Relaxed structures from a DFT study of one CH4 molecule in hydrogenated amorphous silicon carbonitride (SiCN:H) with 39% H (modelled as Si36N22C28H54)

They can include metastable forms, forms that only their symmetry keeps from distorting, and reference structures, such as a clean host or a free molecule. Many lattices were held, and may come from another functional. Learned potentials proposed many of the starting structures, and made any amorphous part.

A cell of the film with one added CH4 (29 C, 58 H, 22 N and 36 Si atoms), relaxed in r2SCAN+rVV10:
145
Lattice="11.5256 -0.1591 -0.205 -0.1579 11.5632 0.3042 -0.2046 0.3051 11.4798" pbc="T T T"
C 0.513 6.87 0.193
H 10.513 9.006 0.241
H -0.022 3.5 0.31
C 5.877 3.805 0.271
C 5.541 7.566 0.345
Si 0.414 8.756 0.3
Si 5.941 1.954 0.375
H 8.16 1.147 0.501
H 1.511 6.585 0.55
H 4.883 4.157 0.58
H 5.344 6.54 0.692
Si 10.776 5.552 0.766
H 6.612 4.286 0.928
C -0.062 3.983 1.295
N 2.236 2.064 1.538
H 10.658 3.306 1.636
N 5.705 10.34 1.573
N 1.255 9.396 1.705
Si 2.954 9.658 1.695
H 2.574 4.599 1.792
Si 5.622 8.617 1.933
N 5.618 1.457 1.978
H 8.994 6.119 2.013
H 7.873 8.38 2.069
Si 1.537 3.592 2.169
N 10 6.193 2.176
H 9.992 9.045 2.17
H 3.614 7.342 2.286
H 4.97 2.153 2.351
H 1.474 6.312 2.648
N 3.352 11.139 2.574
C 3.898 8.328 2.699
Si 5.086 11.398 2.747
H 0.027 0.485 2.842
Si 2.486 0.86 2.807
H 7.578 5.345 2.797
N 7.114 8.338 2.752
H 4.639 4.78 3.057
C 10.472 8.904 3.145
H 6.704 2.742 3.272
Si 0.639 9.715 3.31
H 8.293 0.95 3.408
H 9.054 3.495 3.643
Si 10.276 7.104 3.622
C 0.73 11.585 3.654
H 9.912 9.533 3.833
Si 1.493 5.814 4.046
N 3.332 1.736 4.093
C 1.22 3.924 4.107
Si 7.898 5.51 4.242
C 6.257 2.867 4.257
H 0.725 0.171 4.428
Si 5.251 4.418 4.366
Si 3.138 8.199 4.438
Si 7.616 8.544 4.385
Si 7.639 0.136 4.47
N 1.48 8.755 4.492
C 5.66 11.313 4.469
Si 5.018 1.441 4.629
C 9.044 3.963 4.645
C 8.737 7.099 4.657
N 2.874 6.482 4.851
N 8.22 10.138 4.867
Si 10.987 4.395 4.983
N 6.319 5.643 4.96
C -0.016 6.409 4.958
Si 2.554 2.981 5.157
N 6.218 8.392 5.339
H 9.075 10.149 5.415
Si 7.665 2.883 5.534
C 4.024 4.066 5.687
H 9.072 6.995 5.698
Si 5.418 9.882 5.71
N 7.771 1.14 5.945
Si 0.734 7.935 5.873
C 3.756 9.208 5.895
H 2.99 9.977 5.97
Si 6.042 6.879 6.141
H 9.989 8.807 6.057
Si 3.365 5.628 6.318
H 2.349 11.405 6.3
C 4.877 1.399 6.411
H 11.288 3.906 6.351
C 10.977 8.846 6.503
H -0.191 10.043 6.742
Si 3.18 0.753 6.945
H 0.989 1.933 6.903
C 2.039 2.255 6.89
Si 6.448 0.707 7.048
Si 5.051 3.171 6.971
N 4.534 6.715 6.965
C 6.889 3.656 7.063
H 7.024 4.735 7.088
H 7.122 6.773 7.151
N 1.878 7.785 7.238
Si 3.596 8.127 7.391
C 6.061 10.459 7.352
H 10.857 8.517 7.539
N 2.323 5.042 7.592
H 6.952 9.881 7.618
H 7.29 3.26 7.997
H 1.36 7.662 8.105
H 1.872 5.728 8.182
H 8.651 8.96 8.224
Si 2.546 3.458 8.291
N 4.24 3.103 8.507
N 6.34 1.321 8.684
H 9.134 7.343 8.783
Si 4.917 10.3 8.797
H 9.015 11.274 8.796
N 4.16 8.721 8.934
C 3.457 11.557 8.881
C 8.578 8.245 9.044
Si 4.638 1.543 9.165
H 7.53 7.978 9.198
H 9.565 1.214 9.345
C 9.056 0.247 9.44
H 1 8.902 9.45
H -0.138 10.233 9.599
Si 7.274 0.518 9.892
H 8.993 8.688 9.952
C 1.992 3.438 10.122
H 9.535 5.26 10.055
C 0.739 9.765 10.067
H 0.895 3.437 10.206
Si 2.202 10.922 10.227
C 6.016 10.584 10.297
H 2.323 4.435 10.465
H 9.405 11.225 10.522
H 0.306 6.917 10.6
N 1.645 0.693 10.744
H 5.843 4.449 10.723
H 2.913 7.271 10.676
Si 3.909 8.374 10.655
H 6.475 9.678 10.693
H 0.64 0.673 10.886
H 8.508 6.406 10.925
C 4.368 1.399 10.972
C 9.166 5.541 11.049
N 7.209 1.535 11.295
Si 2.54 2.032 11.327
H 6.309 7.813 11.32
H 8.552 4.704 11.406
C 3.292 9.977 11.398
Si 4.758 11.093 11.546

A cell of the film with one added CH4 (29 C, 58 H, 22 N and 36 Si atoms), relaxed in r2SCAN+rVV10:
145
Lattice="11.5256 -0.1591 -0.205 -0.1579 11.5632 0.3042 -0.2046 0.3051 11.4798" pbc="T T T"
H 11.447 3.344 0.084
C 0.605 6.887 0.235
H 10.501 8.938 0.242
C 5.955 3.775 0.25
Si 0.423 8.764 0.309
Si 5.978 1.924 0.362
C 5.503 7.551 0.353
H 8.155 1.029 0.521
H 4.972 4.152 0.564
Si 10.808 5.604 0.746
H 5.286 6.531 0.707
H 1.584 6.629 0.651
H 6.705 4.238 0.903
C 11.426 3.843 1.063
N 2.225 2.071 1.536
H 10.612 3.352 1.622
N 5.689 10.328 1.573
N 1.235 9.431 1.719
Si 2.936 9.672 1.702
H 2.54 4.609 1.754
Si 5.597 8.607 1.936
N 5.649 1.444 1.969
H 9.004 6.149 1.98
Si 1.51 3.601 2.145
H 7.849 8.376 2.061
N 10.008 6.212 2.161
H 9.981 9.064 2.178
H 5.025 2.158 2.345
H 3.577 7.352 2.294
N 3.346 11.155 2.571
H 1.476 6.323 2.652
C 3.871 8.336 2.708
N 7.094 8.328 2.748
Si 5.083 11.396 2.744
Si 2.478 0.872 2.81
H 7.574 5.341 2.799
H 0.019 0.501 2.86
H 4.644 4.794 3.059
C 10.458 8.919 3.154
H 6.701 2.741 3.274
Si 0.622 9.733 3.328
H 8.283 0.946 3.404
H 9.045 3.488 3.646
Si 10.27 7.113 3.615
C 0.724 11.601 3.67
H 9.893 9.539 3.845
Si 1.486 5.817 4.043
N 3.326 1.74 4.096
C 1.211 3.926 4.087
Si 7.896 5.508 4.244
C 6.249 2.865 4.257
H 0.724 0.195 4.444
Si 5.249 4.422 4.37
Si 3.116 8.206 4.449
Si 7.6 8.538 4.379
Si 7.628 0.133 4.465
N 1.456 8.765 4.514
C 5.649 11.311 4.469
Si 5.01 1.437 4.631
C 9.04 3.959 4.647
C 8.73 7.099 4.651
N 2.862 6.486 4.857
N 8.203 10.133 4.862
Si 10.988 4.391 4.963
N 6.321 5.639 4.975
C -0.026 6.408 4.95
Si 2.544 2.985 5.152
N 6.202 8.385 5.332
H 9.04 10.139 5.437
Si 7.657 2.88 5.534
C 4.014 4.067 5.683
H 9.068 7 5.69
Si 5.41 9.877 5.711
N 7.766 1.133 5.942
Si 0.711 7.924 5.887
C 3.743 9.211 5.903
H 9.98 8.835 6.029
H 2.98 9.983 5.981
Si 6.036 6.882 6.15
H 11.33 3.896 6.311
Si 3.358 5.628 6.32
H 2.334 11.41 6.304
C 4.874 1.391 6.414
C 10.927 8.778 6.554
Si 3.172 0.756 6.947
H 0.985 1.943 6.917
C 2.036 2.264 6.896
Si 6.448 0.695 7.05
Si 5.042 3.166 6.963
N 4.525 6.716 6.966
H -0.216 9.947 6.952
C 6.871 3.648 7.059
H 7.014 4.726 7.1
H 7.113 6.804 7.176
N 1.862 7.779 7.244
Si 3.579 8.123 7.392
C 6.059 10.444 7.355
H 10.706 8.322 7.528
N 2.327 5.043 7.602
H 6.95 9.861 7.625
H 9.599 2.37 7.783
H 7.256 3.239 7.992
H 9.789 4.113 8.088
H 1.349 7.66 8.115
H 1.898 5.732 8.205
Si 2.556 3.463 8.302
N 4.25 3.094 8.506
C 9.88 3.118 8.528
N 6.359 1.297 8.691
H 8.955 11.254 8.717
H 10.916 2.944 8.828
Si 4.897 10.289 8.793
N 4.132 8.718 8.934
C 3.451 11.558 8.88
Si 4.651 1.534 9.165
H 9.219 3.04 9.394
H 0.947 8.935 9.44
H -0.165 10.282 9.631
H 9.74 0.753 9.681
C 8.857 11.526 9.775
Si 7.271 0.449 9.892
H 9.64 5.478 9.972
C 0.713 9.795 10.074
C 2.071 3.484 10.155
Si 2.189 10.935 10.227
H 0.993 3.614 10.31
C 5.979 10.55 10.297
H 9.127 10.642 10.367
H 2.535 4.439 10.463
N 1.646 0.724 10.73
H 5.922 4.415 10.701
H 0.454 6.905 10.652
H 2.888 7.267 10.66
Si 3.88 8.371 10.655
H 6.435 9.635 10.677
H 8.807 6.812 10.779
C 9.251 5.82 10.936
H 0.657 0.672 10.95
C 4.382 1.391 10.972
H 8.444 5.133 11.22
N 7.24 1.478 11.287
Si 2.559 2.044 11.332
H 6.269 7.773 11.327
C 3.265 9.975 11.403
Si 4.74 11.078 11.547

A cell of the film with one added CH4 (29 C, 58 H, 22 N and 36 Si atoms), relaxed in r2SCAN+rVV10:
145
Lattice="11.5256 -0.1591 -0.205 -0.1579 11.5632 0.3042 -0.2046 0.3051 11.4798" pbc="T T T"
C 0.53 6.852 0.217
H 10.513 8.972 0.219
H -0.03 3.513 0.292
C 5.864 3.789 0.272
H 8.459 4.925 0.254
C 5.545 7.55 0.348
Si 0.422 8.738 0.303
Si 5.947 1.938 0.368
H 8.16 1.123 0.501
H 4.845 4.123 0.513
H 1.516 6.566 0.603
H 5.34 6.529 0.703
Si 10.767 5.559 0.785
H 6.54 4.269 0.988
C 11.447 3.821 1.08
N 2.237 2.061 1.53
H 10.646 3.286 1.616
N 5.714 10.33 1.571
N 1.258 9.395 1.704
Si 2.959 9.651 1.695
H 2.563 4.599 1.76
Si 5.632 8.608 1.932
N 5.636 1.445 1.976
H 9.011 6.15 2.039
H 7.886 8.407 2.077
H 10.045 9 2.128
Si 1.532 3.592 2.153
N 10.017 6.19 2.212
H 3.622 7.336 2.288
H 5.002 2.149 2.356
H 1.488 6.318 2.649
N 3.362 11.135 2.57
C 3.909 8.323 2.699
Si 5.097 11.388 2.746
H 0.038 0.488 2.844
Si 2.497 0.859 2.802
H 7.592 5.35 2.828
N 7.125 8.338 2.756
H 4.682 4.798 3.069
C 10.474 8.911 3.132
H 6.727 2.734 3.278
Si 0.646 9.719 3.31
H 8.313 0.918 3.409
Si 10.29 7.117 3.642
H 9.069 3.495 3.653
C 0.742 11.588 3.654
H 9.865 9.551 3.77
Si 1.507 5.819 4.045
N 3.348 1.734 4.085
C 1.233 3.927 4.094
C 6.277 2.857 4.262
Si 7.926 5.507 4.272
H 0.74 0.179 4.428
Si 5.28 4.416 4.379
Si 3.155 8.193 4.438
Si 7.618 8.528 4.393
Si 7.657 0.114 4.478
N 1.5 8.757 4.483
C 5.673 11.301 4.47
Si 5.033 1.431 4.627
C 9.065 3.956 4.659
C 8.756 7.103 4.68
N 2.893 6.476 4.85
N 8.226 10.111 4.89
Si 11.011 4.388 4.973
N 6.35 5.628 5.001
C 0.004 6.418 4.965
Si 2.569 2.977 5.148
N 6.215 8.37 5.338
Si 7.684 2.867 5.542
H 8.984 10.053 5.566
C 4.04 4.057 5.687
H 9.091 7.025 5.722
H 10.771 9.769 5.665
Si 5.43 9.867 5.713
Si 0.742 7.962 5.869
C 3.764 9.199 5.902
N 7.786 1.121 5.95
H 3 9.969 5.973
Si 6.05 6.873 6.167
H 11.333 3.885 6.328
Si 3.374 5.618 6.317
H 2.358 11.394 6.289
C 4.889 1.383 6.41
C 11.025 9.007 6.406
H 10.105 8.574 6.809
Si 3.188 0.74 6.937
H 1 1.922 6.888
C 2.05 2.244 6.878
Si 6.459 0.687 7.049
Si 5.062 3.155 6.973
N 4.536 6.704 6.977
C 6.903 3.635 7.074
H 7.037 4.714 7.105
H 10.819 6.12 7.203
H 7.121 6.808 7.202
N 1.874 7.776 7.238
Si 3.593 8.115 7.396
H 0.011 9.69 7.424
C 6.08 10.436 7.357
N 2.328 5.028 7.583
H 6.972 9.856 7.628
H 7.297 3.232 8.008
H 9.318 5.544 7.964
H 1.35 7.641 8.101
H 1.857 5.709 8.161
C 10.31 5.963 8.153
Si 2.552 3.445 8.282
N 4.246 3.088 8.505
N 6.346 1.301 8.685
H 10.202 6.906 8.693
H 10.889 5.256 8.752
Si 4.922 10.282 8.797
H 8.975 11.114 8.84
N 4.157 8.708 8.937
C 3.462 11.542 8.874
Si 4.643 1.526 9.162
H 9.586 1.105 9.258
C 9.048 0.167 9.438
H 0.977 8.886 9.444
H -0.141 10.232 9.625
Si 7.276 0.494 9.893
C 1.99 3.421 10.112
C 0.74 9.751 10.069
H 0.893 3.403 10.194
Si 2.207 10.906 10.224
H 9.245 4.952 10.313
C 6.015 10.564 10.298
H 2.306 4.422 10.456
H 0.349 6.884 10.63
H 9.391 11.192 10.558
N 1.65 0.678 10.74
H 5.898 4.45 10.744
H 8.729 6.596 10.719
H 2.913 7.258 10.681
Si 3.911 8.359 10.659
H 6.475 9.655 10.689
H 0.648 0.652 10.893
C 4.373 1.382 10.969
C 9.078 5.645 11.141
N 7.218 1.521 11.287
Si 2.544 2.019 11.322
H 6.309 7.783 11.317
C 3.295 9.963 11.399
Si 4.761 11.077 11.546

A cell of the film with one added CH4 (29 C, 58 H, 22 N and 36 Si atoms), relaxed in r2SCAN+rVV10:
145
Lattice="11.5256 -0.1591 -0.205 -0.1579 11.5632 0.3042 -0.2046 0.3051 11.4798" pbc="T T T"
H 10.107 1.228 -0.02
C 5.918 3.785 0.232
C 0.603 6.914 0.245
H 10.498 8.97 0.234
Si 5.948 1.934 0.349
H -0.013 3.547 0.298
Si 0.42 8.789 0.314
C 5.513 7.555 0.353
H 8.066 0.985 0.544
H 4.93 4.161 0.53
H 5.301 6.534 0.707
H 1.582 6.663 0.666
Si 10.821 5.616 0.751
C 10.365 0.653 0.869
H 6.66 4.25 0.892
H 11.447 0.582 0.962
H 9.774 11.214 1.116
C -0.062 4.034 1.28
N 2.198 2.052 1.548
H 10.639 3.374 1.604
N 5.695 10.333 1.573
N 1.235 9.452 1.726
Si 2.939 9.676 1.706
H 9.969 1.161 1.752
H 2.584 4.58 1.81
Si 5.602 8.611 1.936
N 5.659 1.451 1.964
H 9.002 6.128 1.991
H 7.853 8.356 2.065
Si 1.521 3.596 2.174
N 10.005 6.221 2.158
H 10.009 9.04 2.164
H 3.582 7.353 2.285
H 5.054 2.17 2.362
N 3.356 11.157 2.574
H 1.479 6.304 2.66
C 3.875 8.335 2.705
Si 5.091 11.404 2.744
Si 2.488 0.868 2.829
H 7.576 5.342 2.809
N 7.097 8.329 2.751
H 4.656 4.798 3.071
C 10.464 8.919 3.153
H 0.031 0.536 3.292
H 6.717 2.748 3.283
Si 0.631 9.732 3.345
H 8.285 0.953 3.42
Si 10.273 7.113 3.619
H 9.049 3.49 3.651
H 9.876 9.545 3.819
C 0.803 11.566 3.817
N 3.346 1.757 4.092
C 1.21 3.918 4.114
Si 1.487 5.808 4.055
C 6.26 2.869 4.265
Si 7.901 5.508 4.254
Si 5.257 4.423 4.382
Si 3.122 8.192 4.447
Si 7.603 8.54 4.382
Si 7.631 0.135 4.476
N 1.462 8.736 4.508
C 5.653 11.316 4.471
Si 5.019 1.445 4.635
C 9.043 3.957 4.653
C 8.734 7.102 4.654
N 2.868 6.474 4.862
N 8.207 10.135 4.864
H 0.906 11.575 4.913
Si 10.982 4.388 4.989
N 6.329 5.639 4.989
C -0.027 6.4 4.958
Si 2.556 2.984 5.162
N 6.204 8.387 5.334
H 9.055 10.144 5.424
Si 7.665 2.878 5.544
C 4.026 4.066 5.697
H 9.073 7.007 5.693
Si 5.408 9.878 5.71
Si 0.716 7.915 5.889
C 3.744 9.204 5.9
N 7.766 1.133 5.953
H 9.993 8.845 6.018
H 2.977 9.971 5.975
Si 6.041 6.886 6.158
Si 3.364 5.624 6.328
H 2.364 11.401 6.302
C 4.877 1.397 6.415
H 11.283 3.906 6.359
C 10.937 8.782 6.548
Si 3.182 0.753 6.948
H 0.987 1.929 6.897
C 2.037 2.252 6.891
H -0.2 9.949 6.946
Si 5.05 3.166 6.982
N 4.529 6.715 6.973
Si 6.442 0.697 7.052
C 6.889 3.647 7.077
H 7.028 4.726 7.108
H 7.117 6.815 7.186
N 1.866 7.773 7.248
Si 3.582 8.121 7.395
C 6.058 10.444 7.354
H 10.708 8.33 7.522
N 2.321 5.036 7.599
H 6.95 9.86 7.616
H 7.289 3.243 8.008
H 1.353 7.665 8.12
H 1.867 5.723 8.186
Si 2.54 3.453 8.297
N 4.233 3.095 8.514
N 6.324 1.307 8.689
H 8.794 11.098 8.653
Si 4.903 10.287 8.794
N 4.136 8.716 8.937
C 3.452 11.548 8.877
H 9.564 1.009 9.113
Si 4.625 1.532 9.17
H 0.944 8.915 9.451
H -0.155 10.275 9.614
C 8.827 11.659 9.596
Si 7.259 0.474 9.871
H 9.688 5.352 9.994
C 1.979 3.437 10.129
C 0.718 9.788 10.068
H 0.881 3.427 10.206
Si 2.195 10.922 10.22
C 5.989 10.556 10.296
H 9.363 11.043 10.325
H 2.3 4.438 10.471
N 1.635 0.699 10.723
H 5.899 4.42 10.684
H 8.821 6.724 10.697
H 0.46 6.931 10.662
H 2.898 7.262 10.666
Si 3.887 8.37 10.658
H 6.447 9.646 10.682
H 0.622 0.711 10.78
C 9.279 5.754 10.929
C 4.35 1.391 10.976
H 8.481 5.074 11.247
N 7.209 1.49 11.272
Si 2.524 2.028 11.332
H 6.279 7.783 11.326
C 3.269 9.974 11.405
Si 4.742 11.082 11.547

A cell of the film with one added CH4 (29 C, 58 H, 22 N and 36 Si atoms), relaxed in r2SCAN+rVV10:
145
Lattice="11.5256 -0.1591 -0.205 -0.1579 11.5632 0.3042 -0.2046 0.3051 11.4798" pbc="T T T"
N 7.407 1.26 -0.091
H 8.761 4.416 0.03
C 0.5 6.908 0.285
H 10.506 9.049 0.332
H -0.031 3.534 0.405
C 5.875 3.839 0.361
C 5.528 7.599 0.439
Si 0.406 8.795 0.394
Si 5.935 1.988 0.466
H 8.144 1.161 0.604
H 1.5 6.621 0.636
H 4.876 4.194 0.651
H 5.329 6.574 0.788
Si 10.766 5.587 0.859
H 6.599 4.318 1.03
C -0.069 4.02 1.389
N 2.228 2.1 1.632
H 10.65 3.343 1.73
N 5.695 10.375 1.666
N 1.247 9.433 1.799
Si 2.945 9.695 1.788
H 2.567 4.635 1.887
Si 5.611 8.652 2.026
N 5.613 1.492 2.07
H 8.982 6.166 2.102
H 7.862 8.429 2.162
Si 1.53 3.629 2.263
N 9.988 6.224 2.271
H 9.986 9.076 2.257
H 4.97 2.191 2.445
H 3.602 7.378 2.379
H 1.463 6.347 2.741
N 3.344 11.176 2.668
C 3.888 8.364 2.793
N 7.104 8.375 2.844
Si 5.078 11.434 2.839
H 0.019 0.521 2.933
Si 2.477 0.896 2.901
H 7.567 5.383 2.891
H 4.63 4.817 3.15
C 10.462 8.939 3.234
H 6.695 2.777 3.366
Si 0.629 9.752 3.403
H 8.286 0.987 3.503
H 9.043 3.532 3.736
Si 10.266 7.14 3.715
C 0.721 11.621 3.746
H 9.898 9.567 3.919
Si 1.482 5.849 4.139
N 3.322 1.772 4.188
C 1.211 3.959 4.201
Si 7.889 5.548 4.336
C 6.246 2.903 4.351
H 0.715 0.209 4.52
Si 5.242 4.455 4.459
Si 3.128 8.235 4.531
Si 7.605 8.58 4.478
Si 7.63 0.173 4.564
N 1.47 8.791 4.585
C 5.651 11.35 4.563
Si 5.008 1.476 4.723
C 9.034 4 4.738
C 8.727 7.136 4.751
N 2.864 6.518 4.944
N 8.21 10.175 4.958
Si 10.976 4.431 5.076
N 6.309 5.679 5.054
C -0.026 6.445 5.05
Si 2.545 3.017 5.251
N 6.209 8.428 5.433
H 9.074 10.187 5.494
Si 7.655 2.919 5.627
C 4.014 4.103 5.78
H 9.062 7.035 5.792
Si 5.408 9.919 5.803
N 7.762 1.176 6.039
Si 0.724 7.97 5.966
C 3.745 9.244 5.988
H 2.979 10.013 6.063
Si 6.031 6.916 6.234
H 9.98 8.85 6.154
H 11.278 3.943 6.444
Si 3.354 5.664 6.412
H 2.338 11.44 6.394
C 4.868 1.435 6.505
C 10.968 8.879 6.6
H -0.195 10.073 6.853
Si 3.171 0.789 7.039
H 0.98 1.97 6.997
C 2.03 2.291 6.984
Si 6.439 0.743 7.142
Si 5.041 3.207 7.065
N 4.523 6.751 7.058
C 6.879 3.692 7.156
H 7.014 4.772 7.182
H 7.11 6.811 7.246
N 1.868 7.82 7.331
C 6.051 10.495 7.445
Si 3.585 8.163 7.483
H 10.843 8.537 7.632
N 2.314 5.077 7.686
H 6.942 9.914 7.709
H 7.281 3.296 8.09
H 1.349 7.701 8.198
H 1.866 5.764 8.277
H 8.635 8.971 8.281
Si 2.537 3.495 8.385
N 4.231 3.139 8.6
N 6.332 1.357 8.779
H 9.155 7.373 8.863
Si 4.907 10.336 8.89
H 8.995 11.291 8.89
N 4.148 8.757 9.026
C 3.447 11.593 8.974
C 8.599 8.276 9.121
Si 4.629 1.579 9.258
H 7.561 8.005 9.323
H 9.553 1.244 9.414
C 9.045 0.278 9.526
H 0.991 8.938 9.543
H -0.146 10.27 9.692
Si 7.265 0.55 9.985
H 9.044 8.745 10.001
C 1.984 3.475 10.217
H 9.528 5.278 10.153
C 0.731 9.801 10.16
H 0.888 3.477 10.302
Si 2.193 10.959 10.32
C 6.006 10.618 10.39
H 2.319 4.471 10.558
H 9.4 11.267 10.614
H 0.287 6.959 10.691
Si 3.897 8.41 10.748
N 1.636 0.73 10.837
H 5.861 4.483 10.816
H 2.899 7.308 10.767
H 6.464 9.711 10.786
H 0.631 0.709 10.98
H 8.486 6.417 11.015
C 4.36 1.434 11.065
C 9.157 5.563 11.145
Si 2.531 2.068 11.421
H 6.296 7.843 11.415
C 3.283 10.013 11.491
Si 4.749 11.128 11.639

A cell of the film with one added CH4 (29 C, 58 H, 22 N and 36 Si atoms), relaxed in r2SCAN+rVV10:
145
Lattice="11.5256 -0.1591 -0.205 -0.1579 11.5632 0.3042 -0.2046 0.3051 11.4798" pbc="T T T"
H 10.112 1.037 -0.002
H 11.442 3.267 0.059
C 5.837 3.69 0.212
C 0.551 6.797 0.212
H 10.448 8.853 0.201
Si 5.884 1.838 0.318
C 5.465 7.452 0.319
Si 0.37 8.672 0.282
H 8.05 0.972 0.474
H 4.851 4.057 0.529
H 1.53 6.541 0.632
Si 10.763 5.503 0.718
H 5.256 6.431 0.671
H 11.285 0.063 0.924
C 10.244 0.375 0.855
H 6.585 4.157 0.864
C 11.396 3.755 1.041
H 9.448 11.057 1.055
N 2.136 1.94 1.513
N 5.644 10.23 1.539
H 10.572 3.255 1.573
N 1.183 9.339 1.694
Si 2.887 9.569 1.672
H 9.966 0.906 1.768
H 2.514 4.47 1.766
N 5.598 1.348 1.931
Si 5.551 8.508 1.902
H 8.948 6.026 1.957
H 7.802 8.254 2.032
Si 1.456 3.483 2.138
N 9.952 6.112 2.126
H 9.961 8.932 2.127
H 4.99 2.064 2.331
H 3.533 7.246 2.252
N 3.302 11.05 2.54
H 1.423 6.197 2.627
C 3.824 8.228 2.673
N 7.045 8.225 2.718
Si 5.037 11.299 2.709
Si 2.433 0.759 2.794
H 7.522 5.237 2.775
H 4.596 4.691 3.038
C 10.411 8.811 3.118
H 6.661 2.643 3.248
H -0.017 0.43 3.289
Si 0.579 9.621 3.313
H 8.232 0.85 3.387
H 8.994 3.384 3.617
Si 10.219 7.005 3.587
H 9.822 9.438 3.782
C 0.757 11.454 3.793
Si 1.432 5.7 4.022
N 3.292 1.652 4.054
C 1.153 3.809 4.079
C 6.205 2.764 4.23
Si 7.846 5.402 4.219
Si 5.201 4.317 4.347
Si 7.55 8.434 4.349
Si 7.577 0.03 4.441
Si 3.07 8.084 4.414
C 5.599 11.21 4.436
N 1.409 8.626 4.476
Si 4.965 1.34 4.599
C 8.988 3.852 4.62
C 8.68 6.996 4.621
N 2.815 6.366 4.828
N 8.154 10.031 4.83
C -0.081 6.293 4.926
H 0.877 11.451 4.887
Si 10.926 4.28 4.956
N 6.273 5.534 4.953
Si 2.5 2.877 5.126
N 6.152 8.282 5.301
H 9.003 10.04 5.389
Si 7.609 2.773 5.51
C 3.971 3.959 5.663
H 9.018 6.899 5.661
Si 5.354 9.773 5.676
N 7.711 1.028 5.918
Si 0.664 7.806 5.858
C 3.691 9.097 5.867
H 2.923 9.863 5.943
H 9.943 8.74 5.983
Si 5.987 6.779 6.124
H 11.228 3.797 6.325
Si 3.309 5.517 6.295
H 2.31 11.292 6.27
C 4.82 1.29 6.379
C 10.883 8.671 6.518
H 11.272 9.676 6.722
Si 3.127 0.646 6.914
H 0.931 1.82 6.861
C 1.981 2.144 6.856
Si 4.994 3.059 6.948
N 4.475 6.607 6.94
Si 6.386 0.592 7.015
C 6.833 3.542 7.043
H 6.97 4.621 7.073
H 7.063 6.707 7.15
N 1.814 7.666 7.216
C 6.006 10.339 7.32
Si 3.53 8.015 7.363
H 10.647 8.21 7.486
N 2.264 4.929 7.564
H 6.899 9.757 7.581
H 7.233 3.14 7.974
H 1.807 5.615 8.149
H 1.302 7.561 8.089
Si 2.482 3.346 8.262
N 4.175 2.988 8.479
N 6.265 1.203 8.649
H 8.735 11.067 8.587
Si 4.853 10.183 8.761
C 3.398 11.441 8.843
N 4.088 8.611 8.904
H 9.516 0.934 9.114
Si 4.568 1.426 9.135
H 0.894 8.802 9.418
H -0.209 10.159 9.583
C 8.773 11.58 9.555
Si 7.204 0.384 9.837
H 9.618 5.24 9.964
C 0.666 9.674 10.036
C 1.921 3.328 10.094
H 0.823 3.321 10.172
Si 2.141 10.813 10.186
C 5.94 10.46 10.264
H 9.305 10.927 10.254
H 2.244 4.328 10.436
H 0.406 6.815 10.629
H 2.848 7.156 10.634
Si 3.837 8.264 10.625
H 0.566 0.607 10.74
N 1.579 0.588 10.688
H 5.799 4.332 10.663
H 8.785 6.638 10.657
H 6.402 9.552 10.653
C 4.294 1.285 10.942
C 9.219 5.658 10.896
N 7.149 1.414 11.228
H 8.404 5 11.219
Si 2.465 1.919 11.299
H 6.231 7.684 11.291
C 3.218 9.868 11.371
Si 4.689 10.978 11.514
